Relaxed structures from a DFT study of an N dangling bond (backed by three Ga) near the interface of Al2O3 on GaN(0001)

They can include metastable forms and reference structures, such as a clean host or a free molecule. Learned potentials proposed many of the starting structures, and made any amorphous part.

A periodic cell (Al52Ga75H3N75O79, charge -1), relaxed in r2SCAN:
284
Lattice="11.4785 0 0 -0.4415 11.47 0 -0.3313 -0.3754 23.6772" pbc="T T T"
N 7.859 5.5 0.044
N 0.794 10.087 0.04
N 8.735 2.462 0.119
N 2.524 4.01 0.089
N 10.952 4.788 0.142
N 6.536 0.177 0.241
N 0.33 1.689 0.2
N 4.746 6.265 0.178
N 6.961 8.555 0.158
N 3.904 9.366 0.196
N 1.68 7.064 0.263
N 10.043 7.833 0.296
N 9.154 10.889 0.296
Ga 5.146 1.488 0.675
Ga 2.073 2.172 0.664
Ga 10.531 2.948 0.741
Ga 7.36 3.735 0.678
Ga 2.537 10.635 0.744
Ga 4.3 4.462 0.757
Ga 1.221 5.238 0.81
Ga 9.579 5.997 0.81
Ga 6.555 6.751 0.777
Ga 3.476 7.575 0.823
Ga 0.338 8.371 0.836
Ga 5.668 9.833 0.83
Ga 10.983 11.42 0.766
Ga 8.305 0.737 0.853
Ga 8.689 9.094 0.889
N 5.186 1.444 2.669
N 2.126 2.209 2.69
N 10.488 2.985 2.739
N 7.39 3.733 2.682
N 4.306 4.495 2.722
N 6.528 6.79 2.739
N 2.539 10.624 2.714
N 8.286 0.695 2.785
N 1.226 5.265 2.754
N 9.608 6.021 2.762
N 3.435 7.565 2.763
N 0.353 8.33 2.775
N 8.719 9.091 2.815
N 5.647 9.857 2.769
N 10.948 11.361 2.754
Ga 3.427 0.944 3.339
Ga 0.352 1.699 3.318
Ga 5.637 3.217 3.333
Ga 6.508 0.19 3.366
Ga 8.73 2.49 3.368
Ga 2.546 3.971 3.36
Ga 10.936 4.745 3.385
Ga 7.839 5.5 3.362
Ga 4.76 6.274 3.359
Ga 1.669 7.044 3.394
Ga 10.057 7.806 3.39
Ga 6.955 8.571 3.406
Ga 3.865 9.362 3.37
Ga 0.788 10.118 3.399
Ga 9.185 10.888 3.394
N 6.515 0.181 5.321
N 3.425 0.933 5.31
N 0.345 1.692 5.311
N 8.734 2.469 5.335
N 5.64 3.224 5.3
N 2.539 3.986 5.329
N 10.94 4.752 5.349
N 7.845 5.516 5.319
N 4.757 6.29 5.317
N 1.662 7.042 5.347
N 10.06 7.807 5.346
N 3.865 9.355 5.327
N 6.964 8.586 5.353
N 0.784 10.102 5.352
N 9.179 10.88 5.352
Ga 5.183 1.446 5.948
Ga 4.312 4.498 5.926
Ga 11.389 -0.081 5.981
Ga 8.286 0.681 5.961
Ga 2.097 2.198 5.963
Ga 10.509 2.959 5.968
Ga 7.404 3.735 5.953
Ga 1.222 5.259 5.987
Ga 9.609 6.023 5.966
Ga 6.528 6.794 5.951
Ga 3.43 7.566 5.95
Ga 0.343 8.321 5.986
Ga 8.744 9.092 5.973
Ga 5.632 9.87 5.958
Ga 2.542 10.628 5.972
N -0.077 -0.098 7.946
N 8.29 0.667 7.919
N 5.173 1.45 7.899
N 2.094 2.197 7.935
N 10.516 2.95 7.94
N 7.411 3.738 7.909
N 4.312 4.51 7.875
N 9.604 6.019 7.921
N 6.539 6.813 7.9
N 3.424 7.572 7.904
N 0.344 8.309 7.944
N 8.762 9.088 7.928
N 5.63 9.881 7.909
N 2.531 10.626 7.926
N 1.214 5.258 7.964
Ga 8.736 2.45 8.539
Ga 5.632 3.232 8.506
Ga 2.568 3.975 8.538
Ga 4.766 6.299 8.488
Ga 6.975 8.616 8.516
Ga 3.861 9.362 8.538
Ga 6.509 0.202 8.556
Ga 3.42 0.93 8.579
Ga 0.346 1.666 8.622
Ga 10.902 4.745 8.576
Ga 7.84 5.527 8.558
Ga 1.675 7.054 8.574
Ga 10.063 7.786 8.585
Ga 0.787 10.082 8.608
Ga 9.193 10.878 8.575
N 5.628 3.252 10.436
N 4.778 6.32 10.413
N 6.985 8.667 10.45
N 6.483 0.251 10.507
N 3.397 0.923 10.537
N 8.738 2.451 10.481
N 2.599 3.974 10.502
N 7.811 5.533 10.524
N 10.067 7.751 10.541
N 3.852 9.374 10.48
N 9.215 10.885 10.525
N 0.342 1.632 10.623
N 10.873 4.742 10.556
N 1.696 7.028 10.562
N 0.799 10.016 10.575
Ga 7.39 3.718 11.049
Ga 1.222 5.214 11.002
Ga 10.474 2.926 11.141
Ga 4.374 4.557 11.069
Ga 6.508 6.87 11.071
Ga 3.487 7.588 11.086
Ga 8.771 9.108 11.091
Ga 5.628 9.925 11.064
Ga 8.278 0.668 11.177
Ga 5.141 1.52 11.172
Ga 2.12 2.21 11.194
Ga 2.535 10.609 11.203
Ga 9.533 6.019 11.276
Ga 0.337 8.235 11.252
Ga -0.513 11.268 11.295
H 8.31 0.611 12.71
O 1.103 5.026 12.835
O 6.58 7.389 12.835
O 7.315 3.366 12.874
O 4.773 4.782 12.914
O 3.88 7.515 12.888
O 9.07 8.962 12.92
O 5.326 10.009 12.88
O 4.777 1.941 12.951
O 1.84 2.449 13.032
O 10.399 3.001 13.082
O 9.034 6.131 13.136
O -0.252 10.7 13.09
O 2.551 10.829 13.086
O 0.223 7.848 13.16
Al 5.605 3.312 13.748
Al 8.139 7.672 13.665
Al 0.519 3.584 13.791
Al 5.293 8.396 13.809
Al 8.729 2.905 13.884
Al 4.031 6.074 13.914
Al 0.839 6.375 13.938
Al 4.155 10.912 13.949
Al 10.565 9.195 14.072
Al 1.13 11.127 14.3
Al 2.864 2.39 14.504
O 8.658 1.333 14.748
O -0.281 5.23 14.832
O 2.431 6.198 14.755
O 6.963 8.629 14.85
Al 9.345 5.741 14.92
O 5.546 0.477 15.014
O 4.128 3.596 14.993
O 4.25 9.432 14.976
O 5.08 6.867 15.061
O 9.647 7.633 15.098
O 3.066 0.732 15.201
O 0.428 0.779 15.166
O 6.655 2.979 15.226
O 8.974 4.023 15.178
O 0.709 9.615 15.227
O 9.441 10.251 15.212
O 1.381 3.134 15.345
Al 10.153 0.506 15.363
Al 7.033 1.177 15.597
O 7.523 5.947 15.644
Al 7.961 9.645 15.941
Al 6.5 7.325 16.126
Al 7.46 4.227 16.288
Al 4.511 0.845 16.508
Al 2.427 6.502 16.503
Al 0.639 1.979 16.629
Al -0.155 5.085 16.643
O 7.258 11.097 16.559
Al 4.342 3.967 16.724
Al 4.074 9.168 16.668
O 10.335 1.46 16.824
O 2.595 8.224 16.835
O 9.726 5.836 16.942
O 0.744 6.533 16.881
Al 0.972 9.086 16.888
Al 9.616 7.62 17.031
O 7.963 8.272 17.074
O 6.159 1.444 17.212
O 3.82 2.37 17.279
O 5.922 4.528 17.366
O 3.227 5.22 17.401
O 5.329 8.061 17.35
O 10.758 8.918 17.431
O 0.011 3.564 17.492
O 3.988 10.76 17.464
O 8.509 3.829 17.765
Al 9.571 2.47 18.019
Al 7.157 0.37 18.085
O 1.515 1.377 18.097
O 1.55 9.85 18.463
O 8.508 1.199 18.743
Al 9.056 5.371 18.692
Al 3.312 2.327 18.976
O 9.686 7.229 18.988
Al 5.069 7.686 19.069
Al 10.27 9.324 19.119
Al 1.537 -0.024 19.203
Al 5.891 4.646 19.202
O 2.139 3.68 19.323
O 8.674 10.126 19.33
O 5.912 10.805 19.261
O -0.633 11.036 19.311
Al 0.314 3.496 19.388
O 10.714 4.984 19.396
Al 2.927 5.323 19.382
O 4.645 6.018 19.409
O 3.742 8.821 19.419
Al 4.097 10.662 19.374
O 10.572 2.217 19.494
O 1.673 6.645 19.453
O 3.406 0.611 19.589
Al 9.866 0.524 19.691
O 4.81 3.279 19.668
O 7.535 5.213 19.701
Al 1.937 8.452 19.657
Al -0.204 6.673 19.816
O 6.494 8.105 19.941
Al 7.119 9.696 19.88
O 0.108 8.502 20.07
O 1.609 -0.309 21.107
O 6.736 2.113 21.342
O 0.545 3.691 21.284
O 3.051 5.13 21.301
O 3.977 10.622 21.328
O 9.273 0.626 21.39
O 3.397 2.291 21.544
O 5.804 4.784 21.529
O 10.764 6.315 21.548
O 2.036 8.639 21.475
Al 5.236 2.948 21.566
O 8.967 3.865 21.582
O 7.255 9.755 21.645
Al 3.154 0.46 21.694
Al 7.604 5.132 21.659
O 8.017 6.923 21.727
O 4.825 7.644 21.744
O 10.025 9.269 21.736
Al 0.476 9.605 21.783
Al 8.351 2.135 21.914
Al 2.224 3.644 21.888
Al 6.63 8.073 21.899
Al 10.609 4.516 21.954
Al 4.473 5.898 21.997
Al 3.658 9.005 22.021
Al 9.625 7.532 22.149
Al 8.774 10.495 22.16
H 6.242 -0.228 22.898
H 1.346 6.715 22.92
N 3.093 0.512 23.652
N 5.257 2.87 23.652

A periodic cell (Al52Ga75H3N75O79, net moment 1 μB), relaxed in r2SCAN:
284
Lattice="11.4785 0 0 -0.4415 11.47 0 -0.3313 -0.3754 23.6772" pbc="T T T"
N 7.859 5.5 0.039
N 0.794 10.085 0.035
N 8.735 2.46 0.109
N 2.526 4.01 0.076
N 10.95 4.792 0.123
N 6.541 0.173 0.231
N 4.747 6.267 0.169
N 6.961 8.555 0.151
N 3.904 9.367 0.188
N 1.683 7.061 0.251
N 10.043 7.835 0.291
N 9.152 10.888 0.283
N 0.338 1.692 0.391
Ga 5.163 1.485 0.67
Ga 2.178 2.2 0.693
Ga 7.35 3.741 0.673
Ga 2.543 10.629 0.743
Ga 10.457 3.026 0.77
Ga 4.312 4.471 0.75
Ga 1.222 5.242 0.801
Ga 9.572 6.009 0.803
Ga 6.554 6.752 0.772
Ga 3.48 7.575 0.818
Ga 0.342 8.354 0.831
Ga 5.668 9.829 0.826
Ga 10.961 11.317 0.799
Ga 8.302 0.734 0.851
Ga 8.68 9.084 0.885
N 5.185 1.443 2.662
N 2.118 2.205 2.679
N 10.493 2.98 2.732
N 7.393 3.731 2.674
N 4.305 4.492 2.713
N 1.226 5.265 2.743
N 6.529 6.788 2.732
N 2.539 10.623 2.708
N 8.287 0.694 2.777
N 9.61 6.019 2.753
N 3.436 7.564 2.755
N 0.353 8.33 2.767
N 8.72 9.092 2.807
N 5.648 9.856 2.762
N 10.95 11.366 2.751
Ga 3.435 0.934 3.344
Ga 5.638 3.217 3.332
Ga 6.506 0.186 3.367
Ga 0.351 1.698 3.351
Ga 8.719 2.486 3.374
Ga 2.548 3.982 3.362
Ga 10.94 4.756 3.39
Ga 7.838 5.5 3.361
Ga 4.762 6.275 3.358
Ga 1.672 7.045 3.394
Ga 10.057 7.805 3.391
Ga 6.954 8.569 3.406
Ga 3.868 9.358 3.371
Ga 0.798 10.108 3.405
Ga 9.173 10.883 3.402
N 6.516 0.181 5.317
N 3.423 0.935 5.303
N 0.346 1.692 5.313
N 8.737 2.469 5.329
N 5.642 3.223 5.293
N 2.538 3.983 5.32
N 10.941 4.749 5.343
N 7.847 5.515 5.313
N 4.758 6.289 5.311
N 1.662 7.041 5.341
N 10.061 7.807 5.341
N 6.965 8.587 5.348
N 3.865 9.356 5.322
N 0.784 10.103 5.347
N 9.182 10.88 5.349
Ga 5.185 1.447 5.949
Ga 4.314 4.498 5.927
Ga 11.39 -0.085 5.991
Ga 8.286 0.68 5.965
Ga 2.102 2.199 5.973
Ga 10.508 2.961 5.978
Ga 7.404 3.737 5.955
Ga 1.224 5.259 5.99
Ga 9.608 6.023 5.968
Ga 6.529 6.794 5.952
Ga 3.431 7.566 5.952
Ga 0.343 8.319 5.989
Ga 8.744 9.09 5.976
Ga 5.633 9.869 5.96
Ga 2.544 10.628 5.976
N -0.076 -0.097 7.947
N 8.291 0.668 7.917
N 5.173 1.45 7.895
N 2.095 2.198 7.934
N 10.517 2.95 7.94
N 7.412 3.738 7.904
N 4.312 4.51 7.871
N 9.606 6.019 7.917
N 6.54 6.812 7.895
N 3.425 7.572 7.9
N 0.346 8.31 7.941
N 8.764 9.089 7.925
N 5.631 9.881 7.907
N 2.532 10.627 7.923
N 1.216 5.258 7.96
Ga 8.736 2.45 8.543
Ga 5.633 3.232 8.507
Ga 2.57 3.976 8.542
Ga 4.767 6.299 8.489
Ga 6.976 8.616 8.516
Ga 3.862 9.362 8.54
Ga 6.509 0.202 8.558
Ga 3.422 0.93 8.583
Ga 0.347 1.667 8.628
Ga 10.903 4.746 8.579
Ga 7.841 5.527 8.559
Ga 1.676 7.055 8.576
Ga 10.064 7.786 8.586
Ga 0.789 10.082 8.613
Ga 9.193 10.879 8.579
N 5.63 3.253 10.433
N 4.78 6.321 10.411
N 6.987 8.667 10.448
N 6.485 0.251 10.505
N 3.398 0.925 10.538
N 8.739 2.452 10.48
N 2.6 3.975 10.502
N 7.813 5.533 10.521
N 10.068 7.753 10.54
N 3.853 9.375 10.479
N 9.216 10.887 10.526
N 0.344 1.635 10.624
N 10.875 4.743 10.554
N 1.697 7.029 10.559
N 0.8 10.019 10.576
Ga 1.224 5.216 11.002
Ga 10.475 2.928 11.142
Ga 7.391 3.719 11.05
Ga 4.376 4.558 11.068
Ga 6.51 6.87 11.071
Ga 3.489 7.588 11.086
Ga 8.772 9.11 11.092
Ga 5.631 9.924 11.061
Ga 8.279 0.669 11.179
Ga 5.143 1.522 11.172
Ga 2.122 2.212 11.199
Ga 2.537 10.611 11.206
Ga 9.534 6.02 11.274
Ga 0.338 8.237 11.252
Ga -0.512 11.271 11.298
H 8.313 0.616 12.713
O 1.105 5.031 12.834
O 6.583 7.388 12.835
O 4.781 1.943 12.948
O 7.317 3.369 12.874
O 4.775 4.783 12.911
O 3.882 7.512 12.888
O 9.075 8.966 12.921
O 5.334 10.003 12.877
O 1.837 2.454 13.037
O 10.398 3.005 13.08
O 9.035 6.133 13.133
O -0.248 10.711 13.094
O 2.556 10.836 13.089
O 0.225 7.855 13.16
Al 5.606 3.314 13.743
Al 8.142 7.675 13.662
Al 0.515 3.59 13.789
Al 5.295 8.389 13.806
Al 8.73 2.905 13.883
Al 4.03 6.07 13.915
Al 0.84 6.381 13.935
Al 4.165 10.903 13.939
Al 10.57 9.204 14.07
Al 1.134 11.139 14.304
Al 2.855 2.4 14.511
O 8.657 1.335 14.751
O -0.285 5.237 14.827
O 2.43 6.201 14.758
Al 9.343 5.739 14.912
O 6.966 8.626 14.852
O 5.541 0.474 15.01
O 4.121 3.605 14.99
O 4.251 9.427 14.972
O 5.082 6.862 15.062
O 9.649 7.629 15.1
O 3.054 0.745 15.211
O 0.425 0.784 15.177
O 6.651 2.981 15.226
O 8.976 4.022 15.181
O 0.714 9.624 15.229
O 9.444 10.251 15.217
Al 10.15 0.507 15.368
O 1.369 3.145 15.351
Al 7.028 1.179 15.591
O 7.529 5.948 15.65
Al 7.961 9.646 15.941
Al 6.501 7.324 16.125
Al 7.461 4.227 16.285
Al 4.504 0.846 16.498
Al 2.425 6.501 16.504
Al 0.633 1.984 16.632
Al -0.153 5.079 16.633
O 7.256 11.099 16.56
Al 4.341 3.97 16.72
Al 4.074 9.167 16.662
O 10.33 1.458 16.835
O 2.594 8.223 16.845
O 0.745 6.522 16.889
Al 0.976 9.095 16.887
O 9.731 5.832 16.958
Al 9.62 7.617 17.02
O 7.969 8.277 17.081
O 6.15 1.447 17.208
O 3.815 2.374 17.274
O 5.33 8.062 17.349
O 5.919 4.531 17.363
O 3.224 5.219 17.41
O 10.765 8.911 17.433
O 0.009 3.569 17.505
O 3.98 10.761 17.461
O 8.502 3.826 17.77
Al 9.554 2.463 18.026
Al 7.146 0.372 18.08
O 1.515 1.398 18.116
O 1.554 9.857 18.47
Al 9.057 5.368 18.694
O 8.495 1.192 18.758
Al 3.293 2.323 18.961
O 9.693 7.23 19.002
Al 5.07 7.683 19.063
Al 10.267 9.313 19.114
Al 1.531 -0.019 19.205
Al 5.888 4.642 19.191
O 2.134 3.682 19.349
O 5.906 10.801 19.255
O -0.633 11.03 19.306
Al 0.308 3.481 19.384
O 10.702 4.969 19.444
Al 2.925 5.326 19.373
O 4.645 6.016 19.417
O 3.745 8.818 19.426
O 8.679 10.127 19.357
Al 4.091 10.659 19.361
O 10.562 2.209 19.498
O 1.669 6.647 19.456
O 3.397 0.61 19.6
Al 9.864 0.513 19.685
O 4.804 3.276 19.666
O 7.53 5.212 19.703
Al 1.94 8.451 19.65
Al -0.201 6.673 19.817
O 6.495 8.1 19.939
Al 7.111 9.693 19.869
O 0.111 8.51 20.078
O 1.588 -0.289 21.128
O 6.729 2.092 21.343
O 0.535 3.643 21.305
O 3.042 5.141 21.302
O 3.978 10.624 21.327
O 9.31 0.633 21.411
Al 5.234 2.944 21.548
O 5.801 4.775 21.533
O 2.037 8.646 21.473
O 3.402 2.29 21.553
O 8.958 3.862 21.58
Al 7.598 5.133 21.646
O 10.78 6.323 21.558
O 7.24 9.761 21.64
Al 3.162 0.46 21.672
O 8.018 6.923 21.726
O 4.827 7.644 21.745
O 10.024 9.266 21.742
Al 0.473 9.595 21.762
Al 8.346 2.136 21.896
Al 2.23 3.646 21.862
Al 10.604 4.522 21.917
Al 6.628 8.072 21.888
Al 4.474 5.899 21.984
Al 3.661 9.005 22.01
Al 9.625 7.53 22.142
Al 8.764 10.484 22.141
H 6.246 -0.234 22.887
H 1.351 6.712 22.907
N 3.095 0.511 23.648
N 5.258 2.867 23.649

A periodic cell (Al52Ga75H3N75O79, charge +2, net moment 1 μB), relaxed in r2SCAN:
284
Lattice="11.4785 0 0 -0.4415 11.47 0 -0.3313 -0.3754 23.6772" pbc="T T T"
N 7.86 5.503 0.05
N 0.797 10.088 0.041
N 8.734 2.467 0.114
N 2.528 4.012 0.069
N 10.949 4.796 0.118
N 6.541 0.177 0.234
N 4.75 6.269 0.174
N 6.963 8.558 0.158
N 3.905 9.369 0.188
N 1.685 7.064 0.253
N 10.042 7.84 0.3
N 9.152 10.895 0.286
N 0.338 1.696 0.398
Ga 5.16 1.488 0.664
Ga 2.18 2.205 0.682
Ga 7.347 3.747 0.668
Ga 4.309 4.475 0.742
Ga 2.544 10.632 0.735
Ga 8.301 0.74 0.846
Ga 10.457 3.034 0.76
Ga 1.223 5.244 0.788
Ga 9.573 6.014 0.797
Ga 6.553 6.757 0.77
Ga 3.481 7.579 0.81
Ga 0.343 8.358 0.827
Ga 5.667 9.833 0.819
Ga 10.962 11.319 0.794
Ga 8.681 9.091 0.882
N 5.188 1.442 2.666
N 2.122 2.205 2.678
N 10.498 2.982 2.731
N 7.397 3.732 2.679
N 4.308 4.493 2.713
N 1.231 5.265 2.739
N 6.533 6.789 2.736
N 2.543 10.622 2.709
N 8.29 0.695 2.78
N 9.616 6.019 2.756
N 3.44 7.564 2.755
N 0.359 8.329 2.77
N 8.725 9.094 2.811
N 5.651 9.857 2.763
N 10.955 11.366 2.753
Ga 3.439 0.932 3.34
Ga 0.357 1.697 3.349
Ga 5.643 3.215 3.329
Ga 6.512 0.185 3.365
Ga 8.727 2.486 3.372
Ga 2.553 3.978 3.359
Ga 10.948 4.755 3.388
Ga 7.846 5.499 3.359
Ga 4.768 6.272 3.354
Ga 1.678 7.042 3.391
Ga 10.063 7.805 3.388
Ga 6.961 8.569 3.404
Ga 3.874 9.356 3.368
Ga 0.803 10.107 3.403
Ga 9.18 10.884 3.4
N 6.522 0.183 5.317
N 3.426 0.935 5.302
N 0.35 1.693 5.315
N 8.743 2.47 5.329
N 5.646 3.225 5.293
N 2.542 3.984 5.32
N 10.947 4.75 5.343
N 7.853 5.517 5.313
N 4.762 6.29 5.311
N 1.667 7.041 5.342
N 10.066 7.808 5.342
N 6.97 8.588 5.348
N 3.87 9.356 5.322
N 0.788 10.104 5.349
N 9.188 10.882 5.35
Ga 5.186 1.45 5.949
Ga 4.316 4.502 5.928
Ga -0.085 -0.08 5.996
Ga 8.29 0.684 5.967
Ga 2.104 2.202 5.976
Ga 10.512 2.965 5.983
Ga 7.407 3.741 5.955
Ga 1.226 5.262 5.994
Ga 9.612 6.027 5.972
Ga 6.532 6.798 5.953
Ga 3.433 7.568 5.954
Ga 0.346 8.322 5.994
Ga 8.747 9.094 5.979
Ga 5.635 9.872 5.961
Ga 2.546 10.63 5.978
N -0.065 -0.099 7.949
N 8.302 0.665 7.916
N 5.182 1.446 7.892
N 2.103 2.196 7.935
N 10.528 2.947 7.942
N 7.423 3.735 7.901
N 4.321 4.507 7.869
N 9.615 6.017 7.919
N 6.55 6.81 7.894
N 3.433 7.569 7.899
N 0.354 8.308 7.944
N 8.774 9.086 7.926
N 5.639 9.878 7.905
N 2.539 10.624 7.924
N 1.224 5.256 7.96
Ga 5.646 3.228 8.51
Ga 4.779 6.294 8.497
Ga 6.988 8.61 8.526
Ga 3.873 9.356 8.547
Ga 6.521 0.198 8.561
Ga 3.433 0.924 8.591
Ga 0.359 1.663 8.643
Ga 8.749 2.447 8.551
Ga 2.582 3.973 8.553
Ga 10.914 4.742 8.592
Ga 7.853 5.523 8.57
Ga 1.687 7.05 8.587
Ga 10.075 7.781 8.6
Ga 0.798 10.076 8.626
Ga 9.206 10.874 8.589
N 5.642 3.252 10.428
N 4.792 6.318 10.412
N 6.996 8.667 10.449
N 6.5 0.249 10.499
N 3.408 0.921 10.537
N 8.753 2.446 10.482
N 2.611 3.973 10.505
N 7.823 5.532 10.523
N 10.078 7.748 10.544
N 3.861 9.373 10.477
N 9.233 10.882 10.529
N 0.356 1.632 10.628
N 10.883 4.741 10.556
N 1.707 7.028 10.56
N 0.81 10.013 10.582
Ga 1.231 5.216 11.018
Ga 7.4 3.72 11.06
Ga 4.384 4.556 11.083
Ga 6.517 6.87 11.09
Ga 3.495 7.589 11.1
Ga 8.778 9.111 11.113
Ga 5.637 9.927 11.077
Ga 8.286 0.67 11.19
Ga 5.153 1.521 11.177
Ga 2.132 2.212 11.217
Ga 10.484 2.928 11.164
Ga 2.543 10.61 11.224
Ga 9.542 6.02 11.299
Ga 0.344 8.235 11.276
Ga -0.502 11.273 11.324
H 8.33 0.576 12.721
O 1.112 5.036 12.84
O 6.599 7.399 12.84
O 4.795 1.94 12.941
O 7.329 3.357 12.87
O 4.799 4.785 12.91
O 3.902 7.515 12.888
O 9.089 8.964 12.928
O 5.335 10.017 12.88
O 1.845 2.457 13.04
O 10.406 3.01 13.085
O 9.046 6.132 13.14
O -0.237 10.714 13.103
O 2.559 10.829 13.089
O 0.236 7.851 13.161
Al 8.155 7.678 13.686
Al 5.616 3.307 13.753
Al 0.521 3.601 13.805
Al 5.309 8.405 13.821
Al 8.735 2.912 13.901
Al 4.056 6.073 13.918
Al 0.859 6.386 13.953
Al 4.163 10.923 13.955
Al 10.58 9.203 14.096
Al 1.145 11.127 14.33
Al 2.858 2.393 14.521
O 8.672 1.331 14.743
O -0.265 5.232 14.835
O 2.456 6.195 14.751
Al 9.361 5.742 14.928
O 6.975 8.639 14.856
O 5.56 0.488 15.011
O 4.135 3.597 14.983
O 4.264 9.442 14.976
O 5.097 6.873 15.066
O 9.653 7.635 15.101
O 3.081 0.727 15.194
O 0.446 0.773 15.211
O 6.675 2.986 15.22
O 8.986 4.03 15.189
O 0.713 9.597 15.229
O 9.453 10.261 15.224
Al 10.166 0.518 15.385
O 1.385 3.14 15.351
Al 7.047 1.184 15.597
O 7.546 5.962 15.655
Al 7.968 9.659 15.949
Al 6.513 7.335 16.137
Al 7.465 4.24 16.285
Al 4.525 0.854 16.503
Al 2.457 6.52 16.493
Al 0.644 2.012 16.65
Al -0.119 5.124 16.644
O 7.269 11.113 16.57
Al 4.336 3.973 16.716
Al 4.094 9.185 16.669
O 10.335 1.517 16.827
O 0.756 6.609 16.823
O 2.63 8.231 16.849
Al 0.975 9.03 16.883
O 9.755 5.841 16.965
Al 9.615 7.624 17.032
O 7.97 8.288 17.088
O 6.163 1.463 17.21
O 3.814 2.375 17.264
O 5.915 4.542 17.35
O 3.21 5.217 17.41
O 5.343 8.074 17.358
O 10.755 8.918 17.436
O 0.078 3.622 17.517
O 3.996 10.775 17.471
O 8.501 3.844 17.775
Al 9.526 2.467 18.039
Al 7.143 0.378 18.088
O 1.531 1.418 18.134
O 1.55 9.842 18.463
Al 9.059 5.377 18.703
O 8.493 1.192 18.771
Al 3.274 2.316 18.945
O 9.688 7.227 19.01
Al 5.074 7.688 19.067
Al 10.277 9.335 19.111
Al 1.541 -0.026 19.196
Al 5.885 4.645 19.174
O 5.912 10.805 19.264
O -0.626 11.048 19.297
Al 0.313 3.49 19.386
O 2.145 3.684 19.384
Al 2.921 5.334 19.374
O 4.644 6.02 19.418
O 1.654 6.651 19.441
O 3.749 8.822 19.445
O 8.69 10.136 19.386
Al 4.101 10.662 19.369
O 10.559 2.224 19.489
O 10.693 4.971 19.477
O 3.4 0.608 19.608
Al 9.873 0.525 19.694
O 4.808 3.276 19.658
O 7.522 5.217 19.704
Al 1.94 8.454 19.65
Al -0.208 6.684 19.832
O 6.499 8.103 19.948
Al 7.117 9.696 19.875
O 0.104 8.52 20.088
O 1.591 -0.293 21.13
O 0.53 3.635 21.314
O 3.036 5.158 21.308
O 3.985 10.63 21.338
O 9.321 0.646 21.422
O 6.722 2.082 21.358
Al 5.23 2.945 21.52
O 5.799 4.771 21.546
O 2.035 8.639 21.479
O 3.413 2.292 21.564
O 8.949 3.865 21.586
Al 7.593 5.137 21.63
O 10.785 6.334 21.575
O 7.239 9.764 21.65
Al 3.165 0.462 21.658
O 8.017 6.922 21.738
Al 2.232 3.648 21.836
O 4.832 7.645 21.757
O 10.028 9.272 21.764
Al 0.473 9.593 21.756
Al 8.344 2.14 21.892
Al 10.6 4.528 21.895
Al 6.63 8.074 21.883
Al 4.476 5.901 21.979
Al 3.663 9.006 21.997
Al 9.623 7.537 22.144
Al 8.766 10.49 22.135
H 6.243 -0.227 22.889
H 1.352 6.718 22.909
N 3.095 0.512 23.651
N 5.26 2.868 23.661
